Relaxed structures from a DFT study of the reaction O-Hf(OMe)3* + H2S → O-Hf(OMe)2(SH)* + MeOH (co-reactant's ligand exchange; following O-H* + Hf(OMe)4 → O-Hf(OMe)3* + MeOH; the grafted Hf is bonded to one O and one OH of the surface) on α-cristobalite SiO2(101) with 4.9 single silanols per nm²

They can include metastable forms and reference structures, such as a clean host or a free molecule. Learned potentials proposed many of the starting structures, and made any amorphous part.

A slab (C3H26HfO67SSi32), relaxed in r2SCAN+rVV10 with the first 40 atoms held:
130
Lattice="12.8567 0 0 -2.0524 12.6918 0 0 0 25" pbc="T T F"
H 7.08 2.814 6
H 3.353 5.987 6
H -0.375 9.16 6
H 8.755 12.333 6
H 1.73 0.184 6.474
H 10.859 3.357 6.474
H 7.132 6.53 6.474
H 3.405 9.703 6.474
O 5.86 1.102 7.332
O 2.133 4.275 7.332
O 11.262 7.448 7.332
O 7.535 10.621 7.332
Si 6.589 2.542 7.355
Si 2.862 5.715 7.355
Si -0.866 8.888 7.355
Si 8.264 12.061 7.355
Si 2.254 0.295 7.843
O 9.267 0.518 7.774
Si 11.383 3.467 7.843
O 5.539 3.691 7.774
Si 7.656 6.64 7.843
O 1.812 6.864 7.774
Si 3.929 9.813 7.843
O 10.941 10.037 7.774
O 0 2.816 7.898
O 9.129 5.989 7.898
O 5.402 9.162 7.898
O 1.675 12.335 7.898
Si 5.232 0.017 8.345
O 2.383 1.84 8.29
Si 1.505 3.19 8.345
O 11.512 5.013 8.29
Si 10.634 6.363 8.345
O 7.785 8.186 8.29
Si 6.907 9.536 8.345
O 4.058 11.358 8.29
O 7.806 2.577 8.414
O 4.078 5.75 8.414
O 0.351 8.923 8.414
O 9.481 12.096 8.414
Si 1.646 8.063 8.848
Si 10.779 11.238 8.848
Si 9.108 1.721 8.852
O 10.408 2.677 8.864
Si 5.378 4.894 8.856
O 6.681 5.848 8.862
O 2.952 9.016 8.865
O -0.774 12.192 8.864
O 5.245 0.664 9.825
O 1.541 3.83 9.824
O 10.673 7.008 9.819
O 6.92 10.137 9.847
O 1.409 7.463 10.326
O 10.563 10.658 10.336
O 8.943 1.156 10.361
O 5.197 4.341 10.363
O 0.11 2.146 11.234
O 9.215 5.336 11.215
O 1.768 11.664 11.219
Si 4.581 0.4 11.27
Si 0.885 3.569 11.269
Si 10.005 6.75 11.257
O 5.46 8.515 11.331
Si 6.296 9.897 11.316
O -0.147 4.764 11.607
O 8.986 7.953 11.593
O 3.578 1.6 11.655
O 5.313 11.136 11.664
Si 1.925 7.652 11.846
Si 9.444 1.38 11.887
Si 5.673 4.543 11.9
Si 11.092 10.85 11.854
O 3.388 7.003 12.018
O -0.301 10.198 12.02
O 10.906 0.76 12.15
O 7.15 3.926 12.127
O 2.078 9.216 12.215
O -1.625 12.412 12.238
O 9.541 2.943 12.271
O 5.78 6.098 12.322
Si 1.234 10.595 12.326
O 5.768 0.407 12.378
Si 12.467 1.103 12.375
O 2.036 3.585 12.401
Si 8.693 4.315 12.365
O 11.16 6.752 12.386
Si 4.892 7.446 12.421
O 7.468 9.901 12.431
Si -0.379 5.89 12.749
Si 5.069 12.31 12.737
O 8.385 0.608 12.846
Si 3.361 2.741 12.798
O 4.642 3.73 12.841
O 0.89 6.889 12.833
Si 8.812 9.057 12.767
O 10.051 10.093 12.829
O -0.142 1.766 13.844
O 8.894 5.021 13.822
O 1.467 11.236 13.775
O 5.031 8.032 13.916
H 0.769 1.732 14.17
O 3.029 2.097 14.24
H 9.801 5.036 14.158
O -0.728 5.175 14.17
H 8.543 7.384 14.222
O 8.691 8.336 14.212
O 4.739 11.66 14.219
H -0.349 4.304 14.331
H 4.431 8.694 14.329
H 6.133 2.209 14.609
H 3.714 1.567 14.715
H 5.464 11.186 14.708
Hf 2.67 11.428 15.301
H 6.477 9.064 15.385
O 5.014 0.696 15.467
C 6.03 1.672 15.558
O 3.611 9.668 15.554
H 6.995 1.218 15.8
H 7.935 10.27 15.792
H 2.747 7.82 15.919
S 6.646 10.157 16.153
H 5.782 2.398 16.338
C 3.284 8.612 16.45
O 1.51 11.238 16.796
H 4.201 8.184 16.865
H 2.656 8.972 17.268
H -0.395 11.564 17.475
C 0.638 11.576 17.832
H 0.864 12.576 18.216
H 0.727 10.859 18.654

A slab (C3H26HfO67SSi32), relaxed in r2SCAN+rVV10 with the first 40 atoms held:
130
Lattice="12.8567 0 0 -2.0524 12.6918 0 0 0 25" pbc="T T F"
H 7.08 2.814 6
H 3.353 5.987 6
H -0.375 9.16 6
H 8.755 12.333 6
H 1.73 0.184 6.474
H 10.859 3.357 6.474
H 7.132 6.53 6.474
H 3.405 9.703 6.474
O 5.86 1.102 7.332
O 2.133 4.275 7.332
O 11.262 7.448 7.332
O 7.535 10.621 7.332
Si 6.589 2.542 7.355
Si 2.862 5.715 7.355
Si -0.866 8.888 7.355
Si 8.264 12.061 7.355
Si 2.254 0.295 7.843
O 9.267 0.518 7.774
Si 11.383 3.467 7.843
O 5.539 3.691 7.774
Si 7.656 6.64 7.843
O 1.812 6.864 7.774
Si 3.929 9.813 7.843
O 10.941 10.037 7.774
O 0 2.816 7.898
O 9.129 5.989 7.898
O 5.402 9.162 7.898
O 1.675 12.335 7.898
Si 5.232 0.017 8.345
O 2.383 1.84 8.29
Si 1.505 3.19 8.345
O 11.512 5.013 8.29
Si 10.634 6.363 8.345
O 7.785 8.186 8.29
Si 6.907 9.536 8.345
O 4.058 11.358 8.29
O 7.806 2.577 8.414
O 4.078 5.75 8.414
O 0.351 8.923 8.414
O 9.481 12.096 8.414
Si 1.646 8.063 8.847
Si 10.779 11.238 8.847
Si 9.108 1.721 8.852
O 10.408 2.677 8.864
Si 5.378 4.894 8.856
O 6.682 5.848 8.862
O 2.952 9.017 8.865
O -0.775 12.193 8.864
O 5.246 0.665 9.824
O 1.539 3.829 9.825
O 10.673 7.008 9.82
O 6.92 10.138 9.846
O 1.412 7.461 10.326
O 10.563 10.658 10.336
O 8.944 1.155 10.361
O 5.195 4.343 10.364
O 0.106 2.148 11.235
O 9.215 5.335 11.217
O 1.763 11.668 11.215
Si 4.579 0.401 11.268
Si 0.883 3.569 11.27
Si 10.005 6.75 11.257
O 5.461 8.515 11.329
Si 6.296 9.897 11.314
O -0.146 4.765 11.612
O 8.985 7.953 11.592
O 3.578 1.603 11.654
O 5.311 11.136 11.661
Si 1.927 7.655 11.845
Si 9.443 1.379 11.887
Si 5.672 4.545 11.9
Si 11.092 10.85 11.853
O 3.389 7.005 12.022
O -0.301 10.198 12.021
O 7.148 3.926 12.126
O 10.904 0.757 12.155
O 2.081 9.221 12.209
O -1.626 12.412 12.237
O 9.539 2.942 12.271
O 5.781 6.099 12.324
Si 1.234 10.597 12.323
O 5.765 0.406 12.377
Si 12.465 1.103 12.376
O 2.034 3.583 12.404
Si 8.691 4.313 12.365
O 11.159 6.753 12.388
Si 4.893 7.449 12.422
O 7.467 9.902 12.43
Si 5.066 12.309 12.735
O 8.382 0.607 12.845
Si 3.361 2.741 12.798
O 4.641 3.732 12.842
Si -0.377 5.896 12.75
O 0.891 6.896 12.832
Si 8.812 9.059 12.765
O 10.05 10.095 12.829
O -0.141 1.764 13.844
O 8.888 5.017 13.824
O 1.469 11.238 13.771
O 5.039 8.039 13.915
H 0.769 1.724 14.172
O 3.031 2.095 14.24
H 9.796 5.043 14.157
O -0.72 5.187 14.176
H 8.524 7.39 14.222
O 8.692 8.339 14.212
O 4.736 11.657 14.215
H -0.339 4.317 14.338
H 4.44 8.698 14.334
H 6.139 2.194 14.591
H 3.717 1.567 14.715
H 5.463 11.186 14.706
Hf 2.674 11.427 15.297
H 6.515 9.081 15.391
O 5.02 0.694 15.473
C 6.04 1.667 15.547
O 3.613 9.667 15.56
H 7.005 1.211 15.786
H 7.948 10.334 15.751
H 3.037 7.714 15.927
S 6.672 10.19 16.14
H 5.801 2.403 16.32
C 3.297 8.624 16.475
O 1.511 11.245 16.793
H 4.164 8.407 17.106
H 2.454 8.903 17.113
H -0.359 11.545 17.576
C 0.694 11.668 17.845
H 2.928 0.031 18.074
H 0.892 11.075 18.743

A slab (C3H26HfO67SSi32), relaxed in r2SCAN+rVV10 with the first 40 atoms held:
130
Lattice="12.8567 0 0 -2.0524 12.6918 0 0 0 25" pbc="T T F"
H 7.08 2.814 6
H 3.353 5.987 6
H -0.375 9.16 6
H 8.755 12.333 6
H 1.73 0.184 6.474
H 10.859 3.357 6.474
H 7.132 6.53 6.474
H 3.405 9.703 6.474
O 5.86 1.102 7.332
O 2.133 4.275 7.332
O 11.262 7.448 7.332
O 7.535 10.621 7.332
Si 6.589 2.542 7.355
Si 2.862 5.715 7.355
Si -0.866 8.888 7.355
Si 8.264 12.061 7.355
Si 2.254 0.295 7.843
O 9.267 0.518 7.774
Si 11.383 3.467 7.843
O 5.539 3.691 7.774
Si 7.656 6.64 7.843
O 1.812 6.864 7.774
Si 3.929 9.813 7.843
O 10.941 10.037 7.774
O 0 2.816 7.898
O 9.129 5.989 7.898
O 5.402 9.162 7.898
O 1.675 12.335 7.898
Si 5.232 0.017 8.345
O 2.383 1.84 8.29
Si 1.505 3.19 8.345
O 11.512 5.013 8.29
Si 10.634 6.363 8.345
O 7.785 8.186 8.29
Si 6.907 9.536 8.345
O 4.058 11.358 8.29
O 7.806 2.577 8.414
O 4.078 5.75 8.414
O 0.351 8.923 8.414
O 9.481 12.096 8.414
Si 9.103 1.721 8.843
Si 10.781 11.239 8.849
O 10.408 2.671 8.866
Si 5.379 4.893 8.852
O 6.681 5.849 8.862
Si 1.648 8.063 8.851
O 2.952 9.019 8.865
O -0.773 12.193 8.864
O 5.246 0.649 9.832
O 1.562 3.817 9.83
O 10.64 7.002 9.83
O 6.949 10.161 9.831
O 8.874 1.132 10.329
O 1.438 7.475 10.34
O 10.59 10.668 10.348
O 5.203 4.323 10.351
O 0.096 2.181 11.247
Si 4.596 0.415 11.287
Si 0.917 3.577 11.287
O 9.245 5.345 11.3
Si 10.023 6.764 11.301
O 5.497 8.499 11.265
Si 6.305 9.894 11.278
O 1.777 11.683 11.287
O -0.094 4.794 11.606
O 5.288 11.113 11.614
O 3.609 1.622 11.667
O 9.014 7.972 11.672
Si 9.444 1.338 11.827
Si 5.707 4.527 11.878
Si 1.958 7.666 11.861
Si -1.751 10.882 11.866
O 10.901 0.671 11.964
O 3.428 7.031 12.044
O 7.174 3.883 12.09
O -0.292 10.231 12.083
O 9.569 2.894 12.215
O 2.095 9.232 12.235
Si 12.416 1.112 12.334
O 5.833 6.09 12.267
O -1.619 12.444 12.259
O 5.799 0.419 12.387
O 2.059 3.572 12.428
Si 8.714 4.259 12.385
O 11.213 6.777 12.393
Si 4.955 7.44 12.379
O 7.454 9.929 12.413
Si 1.25 10.604 12.383
Si 5.089 12.288 12.689
O 8.418 0.56 12.824
Si 3.397 2.749 12.827
O 4.668 3.757 12.839
Si -0.336 5.902 12.762
Si 8.806 9.116 12.804
O 10.058 10.139 12.85
O 0.934 6.904 12.854
O 12.525 1.822 13.788
O 8.858 4.842 13.89
O 5.19 8.057 13.854
O 1.492 11.201 13.856
H 9.751 5.016 14.213
O -0.669 5.171 14.175
O 4.785 11.569 14.162
O 3.164 2.102 14.279
H -0.323 4.278 14.297
O 8.678 8.518 14.301
H 4.565 8.646 14.332
H 5.291 10.772 14.378
H -0.112 1.226 14.527
H 7.925 7.947 14.479
H 6.232 2.217 14.638
H 3.876 1.59 14.718
H 10.543 11.159 15.039
H -0.516 11.886 15.025
Hf 2.776 11.399 15.333
O 5.186 0.642 15.476
O 3.814 9.673 15.542
C 6.212 1.611 15.55
H 7.192 1.14 15.67
S -1.619 12.039 15.783
H 2.708 8.019 16.152
H 6.037 2.275 16.401
C 3.55 8.636 16.483
H 4.431 7.997 16.572
O 1.714 11.135 16.882
H 3.314 9.049 17.466
C 1.073 10.854 18.092
H 0.087 11.322 18.109
H 0.942 9.775 18.212
H 1.66 11.234 18.933

A slab (C3H26HfO67SSi32), relaxed in r2SCAN+rVV10 with the first 40 atoms held:
130
Lattice="12.8567 0 0 -2.0524 12.6918 0 0 0 25" pbc="T T F"
H 7.08 2.814 6
H 3.353 5.987 6
H -0.375 9.16 6
H 8.755 12.333 6
H 1.73 0.184 6.474
H 10.859 3.357 6.474
H 7.132 6.53 6.474
H 3.405 9.703 6.474
O 5.86 1.102 7.332
O 2.133 4.275 7.332
O 11.262 7.448 7.332
O 7.535 10.621 7.332
Si 6.589 2.542 7.355
Si 2.862 5.715 7.355
Si -0.866 8.888 7.355
Si 8.264 12.061 7.355
Si 2.254 0.294 7.843
O 9.266 0.518 7.774
Si 11.383 3.467 7.843
O 5.539 3.691 7.774
Si 7.656 6.64 7.843
O 1.812 6.864 7.774
Si 3.929 9.813 7.843
O 10.942 10.037 7.774
O 0 2.816 7.898
O 9.129 5.989 7.898
O 5.402 9.162 7.898
O 1.675 12.335 7.898
Si 5.232 0.017 8.345
O 2.383 1.84 8.29
Si 1.505 3.19 8.345
O 11.512 5.013 8.29
Si 10.634 6.363 8.345
O 7.785 8.186 8.29
Si 6.907 9.536 8.345
O 4.058 11.358 8.29
O 7.806 2.577 8.414
O 4.078 5.75 8.414
O 0.351 8.923 8.414
O 9.48 12.096 8.414
Si 1.648 8.063 8.848
Si 10.779 11.238 8.849
Si 9.108 1.719 8.851
O 10.407 2.677 8.864
Si 5.377 4.894 8.855
O 6.681 5.846 8.863
O 2.952 9.019 8.865
O -0.775 12.193 8.863
O 5.249 0.664 9.826
O 1.54 3.833 9.822
O 10.633 6.997 9.831
O 6.944 10.167 9.828
O 1.436 7.463 10.331
O 10.576 10.659 10.341
O 8.94 1.133 10.351
O 5.183 4.34 10.36
O 0.082 2.175 11.232
O 5.498 8.494 11.249
O 1.753 11.691 11.231
Si 4.581 0.416 11.272
Si 0.874 3.587 11.266
O 9.204 5.364 11.306
Si 9.994 6.777 11.295
Si 6.295 9.898 11.273
O 3.593 1.629 11.649
O -0.141 4.796 11.601
O 5.271 11.112 11.606
O 8.993 7.993 11.651
Si 9.435 1.361 11.878
Si 5.669 4.543 11.894
Si 1.944 7.675 11.852
Si -1.759 10.871 11.859
O 10.9 0.75 12.15
O 7.132 3.896 12.112
O 3.412 7.043 12.059
O -0.3 10.219 12.054
O 9.521 2.924 12.247
O 2.084 9.243 12.202
O -1.616 12.44 12.217
O 5.798 6.101 12.302
Si 1.239 10.617 12.343
O 5.773 0.41 12.38
Si 12.457 1.118 12.368
O 2.022 3.593 12.402
Si 8.668 4.29 12.4
O 11.179 6.786 12.395
Si 4.937 7.467 12.385
O 7.44 9.944 12.41
Si 5.059 12.277 12.692
O 8.378 0.564 12.827
Si 3.353 2.759 12.796
O 4.624 3.761 12.848
Si -0.364 5.917 12.752
O 0.908 6.915 12.838
Si 8.792 9.127 12.799
O 10.051 10.137 12.843
O -0.152 1.778 13.838
O 5.166 8.145 13.833
O 1.497 11.244 13.794
O 8.801 4.888 13.901
H 0.761 1.744 14.16
O 3.025 2.1 14.232
H 9.685 5.116 14.212
O -0.681 5.199 14.177
O 4.755 11.534 14.157
H -0.358 4.3 14.299
O 8.647 8.498 14.281
H 4.47 8.657 14.328
H 5.252 10.715 14.301
H 7.855 7.978 14.448
H 6.131 2.192 14.523
H 3.709 1.542 14.677
O 3.489 9.5 15.349
Hf 2.687 11.386 15.344
O 5.019 0.673 15.381
H 1.921 8.123 15.358
C 6.042 1.639 15.463
H 7.013 1.175 15.67
C 2.807 8.399 15.941
H 3.474 7.533 15.98
H -0.594 10.724 16.21
H 5.822 2.358 16.259
O 1.365 11.127 16.701
H 2.482 8.636 16.96
C 0.032 10.927 17.084
S 4.594 11.519 17.533
H -0.354 11.817 17.59
H -0.044 10.078 17.77
H 3.925 10.572 18.21
H 3.997 12.511 18.215

A slab (C3H24HfO67Si32), relaxed in r2SCAN+rVV10 with the first 40 atoms held:
127
Lattice="12.8567 0 0 -2.0524 12.6918 0 0 0 25" pbc="T T F"
H 7.08 2.814 6
H 3.353 5.987 6
H -0.375 9.16 6
H 8.755 12.333 6
H 1.73 0.184 6.474
H 10.859 3.357 6.474
H 7.132 6.53 6.474
H 3.405 9.703 6.474
O 5.86 1.102 7.332
O 2.133 4.275 7.332
O 11.262 7.448 7.332
O 7.535 10.621 7.332
Si 6.589 2.542 7.355
Si 2.862 5.715 7.355
Si -0.866 8.888 7.355
Si 8.264 12.061 7.355
Si 2.254 0.294 7.843
O 9.266 0.518 7.774
Si 11.383 3.467 7.843
O 5.539 3.691 7.774
Si 7.656 6.64 7.843
O 1.812 6.864 7.774
Si 3.929 9.813 7.843
O 10.942 10.037 7.774
O 0 2.816 7.898
O 9.129 5.989 7.898
O 5.402 9.162 7.898
O 1.675 12.335 7.898
Si 5.232 0.017 8.345
O 2.383 1.84 8.29
Si 1.505 3.19 8.345
O 11.512 5.013 8.29
Si 10.634 6.363 8.345
O 7.785 8.186 8.29
Si 6.907 9.536 8.345
O 4.058 11.358 8.29
O 7.806 2.577 8.414
O 4.078 5.75 8.414
O 0.351 8.923 8.414
O 9.48 12.096 8.414
Si 9.108 1.72 8.85
Si 1.647 8.063 8.848
Si 10.78 11.238 8.849
O 10.408 2.677 8.864
Si 5.377 4.894 8.854
O 6.68 5.848 8.863
O 2.952 9.018 8.865
O -0.774 12.193 8.863
O 5.247 0.662 9.826
O 1.546 3.834 9.822
O 10.639 7.003 9.827
O 6.931 10.154 9.836
O 8.941 1.137 10.35
O 1.429 7.462 10.329
O 10.579 10.661 10.341
O 5.187 4.33 10.355
O 0.102 2.164 11.225
Si 4.587 0.415 11.275
Si 0.885 3.581 11.267
O 9.203 5.368 11.287
Si 9.999 6.778 11.289
O 5.478 8.513 11.299
Si 6.297 9.904 11.294
O 1.775 11.681 11.251
O -0.138 4.782 11.605
O 8.998 7.993 11.646
O 5.289 11.131 11.632
O 3.587 1.618 11.652
Si 1.944 7.658 11.849
Si 9.452 1.374 11.869
Si 5.681 4.532 11.885
Si -1.75 10.867 11.859
O 3.41 7.017 12.04
O -0.289 10.211 12.044
O 10.913 0.749 12.13
O 7.146 3.889 12.1
O 9.549 2.937 12.233
O 2.095 9.224 12.209
O -1.602 12.434 12.223
O 5.807 6.092 12.285
Si 1.248 10.598 12.347
O 5.783 0.434 12.378
Si 12.469 1.113 12.363
O 2.032 3.587 12.405
Si 8.68 4.294 12.386
O 11.181 6.776 12.391
Si 4.928 7.442 12.397
O 7.451 9.939 12.422
Si 5.075 12.312 12.7
O 8.396 0.595 12.831
Si 3.363 2.754 12.797
O 4.64 3.749 12.842
Si -0.365 5.905 12.753
O 0.91 6.9 12.836
Si 8.805 9.12 12.801
O 10.06 10.134 12.842
O -0.154 1.779 13.831
O 1.498 11.206 13.809
O 8.811 4.9 13.884
O 5.138 8.038 13.884
H 0.749 1.728 14.176
O 3.045 2.102 14.24
H 9.698 5.098 14.208
O -0.692 5.188 14.176
O 4.75 11.622 14.179
H -0.362 4.292 14.305
O 8.681 8.481 14.279
H 4.529 8.654 14.341
H 7.949 7.877 14.436
H 5.257 10.838 14.436
H 6.093 2.276 14.623
H 3.735 1.578 14.706
Hf 2.704 11.427 15.329
O 5.067 0.685 15.454
C 6.084 1.664 15.53
H 7.07 1.202 15.641
O 3.779 9.736 15.582
H 2.826 7.981 16.16
H 5.907 2.32 16.387
C 3.55 8.708 16.541
H 4.488 8.186 16.745
O 1.575 11.177 16.832
H 3.164 9.124 17.475
H -0.335 10.997 17.547
C 0.677 11.205 17.901
H 0.686 12.187 18.383
H 0.946 10.448 18.643

A slab (C2H22HfO66SSi32), relaxed in r2SCAN+rVV10 with the first 40 atoms held:
124
Lattice="12.8567 0 0 -2.0524 12.6918 0 0 0 25" pbc="T T F"
H 7.08 2.814 6
H 3.353 5.987 6
H -0.375 9.16 6
H 8.755 12.333 6
H 1.73 0.184 6.474
H 10.859 3.357 6.474
H 7.132 6.53 6.474
H 3.405 9.703 6.474
O 5.86 1.102 7.332
O 2.133 4.275 7.332
O 11.262 7.448 7.332
O 7.535 10.621 7.332
Si 6.589 2.542 7.355
Si 2.862 5.715 7.355
Si -0.866 8.888 7.355
Si 8.264 12.061 7.355
Si 2.254 0.295 7.843
O 9.267 0.518 7.774
Si 11.383 3.467 7.843
O 5.539 3.691 7.774
Si 7.656 6.64 7.843
O 1.812 6.864 7.774
Si 3.929 9.813 7.843
O 10.941 10.037 7.774
O 0 2.816 7.898
O 9.129 5.989 7.898
O 5.402 9.162 7.898
O 1.675 12.335 7.898
Si 5.232 0.017 8.345
O 2.383 1.84 8.29
Si 1.505 3.19 8.345
O 11.512 5.013 8.29
Si 10.634 6.363 8.345
O 7.785 8.186 8.29
Si 6.907 9.536 8.345
O 4.058 11.358 8.29
O 7.806 2.577 8.414
O 4.078 5.75 8.414
O 0.351 8.923 8.414
O 9.481 12.096 8.414
Si 1.646 8.062 8.846
Si 10.781 11.238 8.85
Si 9.106 1.718 8.854
O 10.407 2.674 8.865
Si 5.378 4.895 8.855
O 6.682 5.847 8.863
O 2.952 9.016 8.866
O -0.775 12.196 8.862
O 5.24 0.669 9.823
O 1.538 3.825 9.826
O 10.638 6.996 9.829
O 6.948 10.168 9.829
O 1.415 7.447 10.319
O 10.599 10.658 10.343
O 8.924 1.139 10.356
O 5.188 4.359 10.367
O 0.074 2.158 11.227
O 5.526 8.467 11.226
O 1.764 11.678 11.229
Si 4.58 0.41 11.27
Si 0.867 3.57 11.265
O 9.232 5.326 11.285
Si 10.001 6.753 11.289
Si 6.311 9.882 11.278
O -0.151 4.776 11.6
O 8.982 7.953 11.649
O 5.267 11.075 11.622
O 3.583 1.612 11.661
Si 1.931 7.651 11.836
Si 9.414 1.336 11.89
Si 5.666 4.549 11.904
Si -1.748 10.867 11.868
O 3.403 7.009 12.012
O 10.887 0.732 12.135
O 7.134 3.919 12.125
O -0.284 10.231 12.087
O 2.085 9.216 12.18
O -1.623 12.435 12.234
O 9.496 2.894 12.289
Si 4.913 7.468 12.347
Si 1.267 10.601 12.346
O 5.78 0.412 12.367
Si 12.439 1.108 12.366
O 2.013 3.573 12.404
Si 8.679 4.284 12.402
O 5.774 6.1 12.353
O 11.184 6.777 12.389
O 7.454 9.908 12.415
Si 5.038 12.241 12.705
O 8.37 0.519 12.835
Si 3.35 2.753 12.799
O 4.624 3.751 12.845
Si -0.369 5.897 12.751
O 0.914 6.883 12.832
Si 8.809 9.092 12.797
O 10.052 10.12 12.828
O 5.062 8.311 13.731
O -0.191 1.781 13.834
O 1.588 11.207 13.792
O 8.832 4.931 13.884
H 0.707 1.722 14.189
H 9.731 5.062 14.212
O -0.708 5.18 14.171
H 5.051 10.598 14.219
O 4.676 11.492 14.152
O 3.043 2.116 14.25
H -0.36 4.293 14.315
O 8.714 8.452 14.276
H 8.181 7.662 14.394
H 6.306 2.267 14.472
H 4.513 8.174 14.515
H 3.781 1.684 14.739
O 5.151 0.831 15.405
C 6.253 1.72 15.417
Hf 2.604 11.627 15.404
H 7.192 1.176 15.559
H 6.137 2.439 16.231
S 3.838 9.697 16.42
H -0.869 11.421 16.499
O 1.164 11.668 16.622
H 2.796 9.272 17.152
C -0.098 11.7 17.223
H 1.744 0.012 17.599
H -0.132 10.998 18.06

A slab (C2H22HfO66SSi32), relaxed in r2SCAN+rVV10 with the first 40 atoms held:
124
Lattice="12.8567 0 0 -2.0524 12.6918 0 0 0 25" pbc="T T F"
H 7.08 2.814 6
H 3.353 5.987 6
H -0.375 9.16 6
H 8.755 12.333 6
H 1.73 0.184 6.474
H 10.859 3.357 6.474
H 7.132 6.53 6.474
H 3.405 9.703 6.474
O 5.86 1.102 7.332
O 2.133 4.275 7.332
O 11.262 7.448 7.332
O 7.535 10.621 7.332
Si 6.589 2.542 7.355
Si 2.862 5.715 7.355
Si -0.866 8.888 7.355
Si 8.264 12.061 7.355
Si 2.254 0.295 7.843
O 9.267 0.518 7.774
Si 11.383 3.467 7.843
O 5.539 3.691 7.774
Si 7.656 6.64 7.843
O 1.812 6.864 7.774
Si 3.929 9.813 7.843
O 10.941 10.037 7.774
O 0 2.816 7.898
O 9.129 5.989 7.898
O 5.402 9.162 7.898
O 1.675 12.335 7.898
Si 5.232 0.017 8.345
O 2.383 1.84 8.29
Si 1.505 3.19 8.345
O 11.512 5.013 8.29
Si 10.634 6.363 8.345
O 7.785 8.186 8.29
Si 6.907 9.536 8.345
O 4.058 11.358 8.29
O 7.806 2.577 8.414
O 4.078 5.75 8.414
O 0.351 8.923 8.414
O 9.481 12.096 8.414
Si 1.645 8.061 8.845
Si 9.106 1.719 8.855
O 10.407 2.674 8.865
Si 5.378 4.896 8.856
O 6.683 5.847 8.862
O 2.952 9.015 8.866
Si 10.782 11.238 8.851
O -0.775 12.196 8.862
O 5.235 0.665 9.824
O 1.538 3.824 9.826
O 10.644 7 9.826
O 6.951 10.165 9.83
O 1.403 7.44 10.313
O 10.606 10.658 10.346
O 8.922 1.146 10.36
O 5.192 4.37 10.374
O 0.073 2.157 11.228
O 5.514 8.475 11.228
O 1.756 11.685 11.247
Si 4.576 0.414 11.273
Si 0.864 3.57 11.265
O 9.227 5.325 11.265
Si 9.998 6.752 11.28
Si 6.308 9.885 11.277
O -0.157 4.774 11.597
O 8.976 7.949 11.636
O 5.269 11.085 11.612
O 3.583 1.622 11.658
Si 1.918 7.646 11.829
Si 9.408 1.344 11.894
Si 5.659 4.565 11.914
Si -1.753 10.867 11.875
O 3.391 7.003 11.998
O 10.881 0.743 12.14
O 7.129 3.943 12.144
O -0.289 10.237 12.11
O 2.077 9.211 12.166
O -1.633 12.435 12.243
O 9.486 2.902 12.297
Si 4.891 7.48 12.347
O 5.781 0.423 12.364
Si 12.435 1.112 12.37
O 2.008 3.576 12.407
Si 8.679 4.298 12.399
O 5.761 6.117 12.369
O 11.173 6.772 12.388
O 7.448 9.904 12.418
Si 1.267 10.598 12.36
Si -0.378 5.894 12.749
Si 5.036 12.246 12.699
O 8.366 0.524 12.84
Si 3.347 2.757 12.8
O 4.616 3.761 12.848
O 0.903 6.881 12.83
Si 8.801 9.081 12.792
O 10.039 10.117 12.825
O 5 8.342 13.725
O -0.193 1.79 13.835
O 1.614 11.177 13.809
O 8.863 4.971 13.869
O 4.674 11.48 14.137
H 0.702 1.723 14.196
O 3.04 2.113 14.248
H 9.769 5.048 14.196
O -0.726 5.174 14.166
H 4.973 10.553 14.154
H -0.362 4.295 14.319
H 8.353 7.52 14.324
O 8.693 8.416 14.259
H 6.254 2.272 14.469
H 4.45 8.179 14.504
H 3.768 1.668 14.737
O 5.154 0.809 15.425
C 6.236 1.723 15.414
Hf 2.639 11.598 15.419
H 7.191 1.203 15.534
H 6.121 2.438 16.232
H 5.057 9.948 16.262
S 3.775 9.642 16.525
O 1.211 11.592 16.646
H -0.782 11.159 16.842
C 0.074 11.471 17.447
H -0.156 12.429 17.921
H 0.244 10.725 18.228
